Relaxed structures: HfNbInC

In HfNbInC, every Hf atom was replaced by Sc, Ti, Zr or Ta. Each began in the structure of HfNbInC, and the atoms and the lattice relaxed within its symmetry.

HfNbInC (P-3m1), relaxed in PBEsol (our DFT code):
{"group": "P-3m1", "cell": {"a": 3.223, "c": 14.508}, "sites": [["C", "1a", 0, 0, 0], ["C", "1b", 0, 0, 0.5], ["Hf", "2d", "1/3", "2/3", 0.0851], ["In", "2d", "1/3", "2/3", 0.7442], ["Nb", "2d", "1/3", "2/3", 0.4201]]}

HfNbInC (P-3m1), relaxed in AM05 (VASP):
{"group": "P-3m1", "cell": {"a": 3.216, "c": 14.513}, "sites": [["C", "1a", 0, 0, 0], ["C", "1b", 0, 0, 0.5], ["Hf", "2d", "1/3", "2/3", 0.0848], ["In", "2d", "1/3", "2/3", 0.7442], ["Nb", "2d", "1/3", "2/3", 0.4203]]}

HfNbInC (P-3m1), relaxed in OFR2 (VASP):
{"group": "P-3m1", "cell": {"a": 3.232, "c": 14.51}, "sites": [["C", "1a", 0, 0, 0], ["C", "1b", 0, 0, 0.5], ["Hf", "2d", "1/3", "2/3", 0.0853], ["In", "2d", "1/3", "2/3", 0.7443], ["Nb", "2d", "1/3", "2/3", 0.4195]]}

HfNbInC (P-3m1), relaxed in r2SCAN+SOC (our DFT code):
{"group": "P-3m1", "cell": {"a": 3.245, "c": 14.599}, "sites": [["C", "1a", 0, 0, 0], ["C", "1b", 0, 0, 0.5], ["Hf", "2d", "1/3", "2/3", 0.0849], ["In", "2d", "1/3", "2/3", 0.7444], ["Nb", "2d", "1/3", "2/3", 0.42]]}

HfNbInC (P-3m1), relaxed in HSE06 (our DFT code):
{"group": "P-3m1", "cell": {"a": 3.24, "c": 14.608}, "sites": [["C", "1a", 0, 0, 0], ["C", "1b", 0, 0, 0.5], ["Hf", "2d", "1/3", "2/3", 0.0849], ["In", "2d", "1/3", "2/3", 0.743], ["Nb", "2d", "1/3", "2/3", 0.4213]]}

ScNbInC (P-3m1), relaxed in PBEsol (our DFT code):
{"group": "P-3m1", "cell": {"a": 3.234, "c": 14.689}, "sites": [["C", "1a", 0, 0, 0], ["C", "1b", 0, 0, 0.5], ["In", "2d", "1/3", "2/3", 0.7425], ["Nb", "2d", "1/3", "2/3", 0.4219], ["Sc", "2d", "1/3", "2/3", 0.0837]]}

ScNbInC (P-3m1), relaxed in OFR2 (VASP):
{"group": "P-3m1", "cell": {"a": 3.251, "c": 14.673}, "sites": [["C", "1a", 0, 0, 0], ["C", "1b", 0, 0, 0.5], ["In", "2d", "1/3", "2/3", 0.7423], ["Nb", "2d", "1/3", "2/3", 0.4213], ["Sc", "2d", "1/3", "2/3", 0.0844]]}

ScNbInC (P-3m1), relaxed in r2SCAN+SOC (our DFT code):
{"group": "P-3m1", "cell": {"a": 3.263, "c": 14.772}, "sites": [["C", "1a", 0, 0, 0], ["C", "1b", 0, 0, 0.5], ["In", "2d", "1/3", "2/3", 0.7424], ["Nb", "2d", "1/3", "2/3", 0.4218], ["Sc", "2d", "1/3", "2/3", 0.0838]]}

TiNbInC (P-3m1), relaxed in PBEsol (our DFT code):
{"group": "P-3m1", "cell": {"a": 3.131, "c": 14.205}, "sites": [["C", "1a", 0, 0, 0], ["C", "1b", 0, 0, 0.5], ["In", "2d", "1/3", "2/3", 0.7554], ["Nb", "2d", "1/3", "2/3", 0.4157], ["Ti", "2d", "1/3", "2/3", 0.0774]]}

TiNbInC (P-3m1), relaxed in OFR2 (VASP):
{"group": "P-3m1", "cell": {"a": 3.14, "c": 14.235}, "sites": [["C", "1a", 0, 0, 0], ["C", "1b", 0, 0, 0.5], ["In", "2d", "1/3", "2/3", 0.7551], ["Nb", "2d", "1/3", "2/3", 0.4152], ["Ti", "2d", "1/3", "2/3", 0.078]]}

TiNbInC (P-3m1), relaxed in r2SCAN+SOC (our DFT code):
{"group": "P-3m1", "cell": {"a": 3.151, "c": 14.325}, "sites": [["C", "1a", 0, 0, 0], ["C", "1b", 0, 0, 0.5], ["In", "2d", "1/3", "2/3", 0.7552], ["Nb", "2d", "1/3", "2/3", 0.4156], ["Ti", "2d", "1/3", "2/3", 0.0773]]}

ZrNbInC (P-3m1), relaxed in PBEsol (our DFT code):
{"group": "P-3m1", "cell": {"a": 3.245, "c": 14.596}, "sites": [["C", "1a", 0, 0, 0], ["C", "1b", 0, 0, 0.5], ["In", "2d", "1/3", "2/3", 0.7421], ["Nb", "2d", "1/3", "2/3", 0.4214], ["Zr", "2d", "1/3", "2/3", 0.0861]]}

ZrNbInC (P-3m1), relaxed in OFR2 (VASP):
{"group": "P-3m1", "cell": {"a": 3.26, "c": 14.602}, "sites": [["C", "1a", 0, 0, 0], ["C", "1b", 0, 0, 0.5], ["In", "2d", "1/3", "2/3", 0.7418], ["Nb", "2d", "1/3", "2/3", 0.421], ["Zr", "2d", "1/3", "2/3", 0.0867]]}

ZrNbInC (P-3m1), relaxed in r2SCAN+SOC (our DFT code):
{"group": "P-3m1", "cell": {"a": 3.274, "c": 14.696}, "sites": [["C", "1a", 0, 0, 0], ["C", "1b", 0, 0, 0.5], ["In", "2d", "1/3", "2/3", 0.7419], ["Nb", "2d", "1/3", "2/3", 0.4215], ["Zr", "2d", "1/3", "2/3", 0.0861]]}

TaNbInC (P-3m1), relaxed in AM05 (VASP):
{"group": "P-3m1", "cell": {"a": 3.142, "c": 14.342}, "sites": [["C", "1a", 0, 0, 0], ["C", "1b", 0, 0, 0.5], ["In", "2d", "1/3", "2/3", 0.7498], ["Nb", "2d", "1/3", "2/3", 0.4173], ["Ta", "2d", "1/3", "2/3", 0.0827]]}

TaNbInC (P-3m1), relaxed in OFR2 (VASP):
{"group": "P-3m1", "cell": {"a": 3.157, "c": 14.362}, "sites": [["C", "1a", 0, 0, 0], ["C", "1b", 0, 0, 0.5], ["In", "2d", "1/3", "2/3", 0.7499], ["Nb", "2d", "1/3", "2/3", 0.4167], ["Ta", "2d", "1/3", "2/3", 0.0833]]}

TaNbInC (P-3m1), relaxed in r2SCAN+SOC (our DFT code):
{"group": "P-3m1", "cell": {"a": 3.166, "c": 14.439}, "sites": [["C", "1a", 0, 0, 0], ["C", "1b", 0, 0, 0.5], ["In", "2d", "1/3", "2/3", 0.7503], ["Nb", "2d", "1/3", "2/3", 0.417], ["Ta", "2d", "1/3", "2/3", 0.0825]]}

TaNbInC (P-3m1), relaxed in HSE06 (our DFT code):
{"group": "P-3m1", "cell": {"a": 3.159, "c": 14.379}, "sites": [["C", "1a", 0, 0, 0], ["C", "1b", 0, 0, 0.5], ["In", "2d", "1/3", "2/3", 0.7494], ["Nb", "2d", "1/3", "2/3", 0.4178], ["Ta", "2d", "1/3", "2/3", 0.0828]]}

TiNbInC (P-3m1), held on the lattice of HfNbInC, relaxed in r2SCAN (our DFT code):
{"group": "P-3m1", "cell": {"a": 3.247, "c": 14.608}, "sites": [["C", "1a", 0, 0, 0], ["C", "1b", 0, 0, 0.5], ["In", "2d", "1/3", "2/3", 0.7534], ["Nb", "2d", "1/3", "2/3", 0.4188], ["Ti", "2d", "1/3", "2/3", 0.0754]]}

TiNbInC (P-3m1), held on the lattice of HfNbInC, relaxed in PBEsol (our DFT code):
{"group": "P-3m1", "cell": {"a": 3.223, "c": 14.508}, "sites": [["C", "1a", 0, 0, 0], ["C", "1b", 0, 0, 0.5], ["In", "2d", "1/3", "2/3", 0.7537], ["Nb", "2d", "1/3", "2/3", 0.4188], ["Ti", "2d", "1/3", "2/3", 0.0754]]}

TiNbInC (P-3m1), held on the lattice of HfNbInC, relaxed in OFR2 (VASP):
{"group": "P-3m1", "cell": {"a": 3.232, "c": 14.511}, "sites": [["C", "1a", 0, 0, 0], ["C", "1b", 0, 0, 0.5], ["In", "2d", "1/3", "2/3", 0.7534], ["Nb", "2d", "1/3", "2/3", 0.4182], ["Ti", "2d", "1/3", "2/3", 0.0762]]}

TiNbInC (P-3m1), held on the lattice of HfNbInC, relaxed in r2SCAN+SOC (our DFT code):
{"group": "P-3m1", "cell": {"a": 3.245, "c": 14.598}, "sites": [["C", "1a", 0, 0, 0], ["C", "1b", 0, 0, 0.5], ["In", "2d", "1/3", "2/3", 0.7535], ["Nb", "2d", "1/3", "2/3", 0.4187], ["Ti", "2d", "1/3", "2/3", 0.0755]]}
